Relaxed surfaces of Hf7N8 (Fm-3m)

Miller indices refer to the conventional cell with roughly a = 9.0 Å. A slab's termination, or an adsorbate's site, needn't be the most stable one. Unless it was free, the lattice is the bulk crystal's, which may come from another functional.

A (100) slab (14 Hf and 16 N atoms), relaxed in RPBE with the first 15 atoms held:
30
Lattice="6.4329 0 0 0 6.4329 0 0 0 21.8971" pbc="T T F"
Hf 0 0 6.286
N 1.521 1.521 6.318
N 4.912 1.521 6.318
N 1.521 4.912 6.318
N 4.912 4.912 6.318
Hf 3.216 0 6.375
Hf 0 3.216 6.375
N 0 0 8.45
N 3.216 0 8.524
Hf 1.608 1.608 8.524
Hf 4.825 1.608 8.524
N 0 3.216 8.524
Hf 1.608 4.825 8.524
Hf 4.825 4.825 8.524
N 3.216 3.216 8.598
Hf 3.216 0 10.763
Hf 0 3.216 10.763
Hf 3.216 3.216 10.772
N 1.641 1.641 10.852
N 4.792 1.641 10.852
N 1.641 4.792 10.852
N 4.792 4.792 10.852
Hf 1.577 1.577 12.936
Hf 4.856 1.577 12.936
Hf 1.577 4.856 12.936
Hf 4.856 4.856 12.936
N 3.216 0 13.106
N 0 3.216 13.106
N 3.216 3.216 13.098
N 0 0 13.276

A (100) slab (14 Hf and 16 N atoms), relaxed in RPBE with the first 15 atoms held:
30
Lattice="6.4329 0 0 0 6.4329 0 0 0 21.8971" pbc="T T F"
N 0 0 6.148
N 3.216 0 6.29
N 0 3.216 6.29
N 3.216 3.216 6.295
Hf 1.577 1.577 6.482
Hf 4.856 1.577 6.482
Hf 1.577 4.856 6.482
Hf 4.856 4.856 6.482
Hf 3.216 0 8.598
N 1.661 1.661 8.598
N 4.772 1.661 8.598
Hf 0 3.216 8.598
Hf 3.216 3.216 8.598
N 1.661 4.772 8.598
N 4.772 4.772 8.598
N 3.216 3.216 10.787
Hf 1.625 1.625 10.855
Hf 4.808 1.625 10.855
Hf 1.625 4.808 10.855
Hf 4.808 4.808 10.855
N 0 0 10.985
N 3.216 0 10.961
N 0 3.216 10.961
Hf 0 0 13.103
Hf 3.216 0 13.064
N 1.524 1.524 13.086
N 4.909 1.524 13.086
Hf 0 3.216 13.064
N 1.524 4.909 13.086
N 4.909 4.909 13.086

A (100) slab with H added as an adsorbate (1 H, 14 Hf and 16 N atoms), relaxed in RPBE with the first 15 atoms held:
31
Lattice="6.4329 0 0 0 6.4329 0 0 0 21.8971" pbc="T T F"
N 0 0 6.148
N 3.216 0 6.29
N 0 3.216 6.29
N 3.216 3.216 6.295
Hf 1.577 1.577 6.482
Hf 4.856 1.577 6.482
Hf 1.577 4.856 6.482
Hf 4.856 4.856 6.482
Hf 3.216 0 8.598
N 1.661 1.661 8.598
N 4.772 1.661 8.598
Hf 0 3.216 8.598
Hf 3.216 3.216 8.598
N 1.661 4.772 8.598
N 4.772 4.772 8.598
N 3.216 3.216 10.77
Hf 1.593 1.63 10.893
Hf 4.838 1.632 10.893
N 6.432 3.214 10.942
Hf 1.593 4.801 10.89
Hf 4.838 4.799 10.89
N 3.215 -0.001 10.977
N 6.432 0 10.992
Hf 3.215 0.008 13.081
N 1.535 1.5 13.062
N 4.898 1.5 13.063
N 1.52 4.917 13.069
N 4.913 4.916 13.071
Hf 6.431 0.007 13.151
Hf 6.431 3.241 13.34
H 0 3.198 15.229

A (100) slab with H added as an adsorbate (1 H, 14 Hf and 16 N atoms), relaxed in RPBE with the first 15 atoms held:
31
Lattice="6.4329 0 0 0 6.4329 0 0 0 21.8971" pbc="T T F"
Hf 0 0 6.286
N 1.521 1.521 6.318
N 4.912 1.521 6.318
N 1.521 4.912 6.318
N 4.912 4.912 6.318
Hf 3.216 0 6.375
Hf 0 3.216 6.375
N 0 0 8.45
N 3.216 0 8.524
Hf 1.608 1.608 8.524
Hf 4.825 1.608 8.524
N 0 3.216 8.524
Hf 1.608 4.825 8.524
Hf 4.825 4.825 8.524
N 3.216 3.216 8.598
N 1.654 1.654 10.843
Hf 3.239 3.239 10.803
Hf 6.408 3.263 10.775
N 4.772 4.772 10.842
Hf 3.263 6.408 10.775
N 4.792 1.653 10.869
N 1.653 4.792 10.869
Hf 1.576 1.576 12.919
Hf 4.858 1.578 12.961
N 3.181 3.181 13.048
Hf 1.578 4.858 12.961
N 3.214 0.01 13.081
N 0.01 3.214 13.081
Hf 4.864 4.864 13.213
N 0.009 0.009 13.259
H 4.652 4.652 15.095
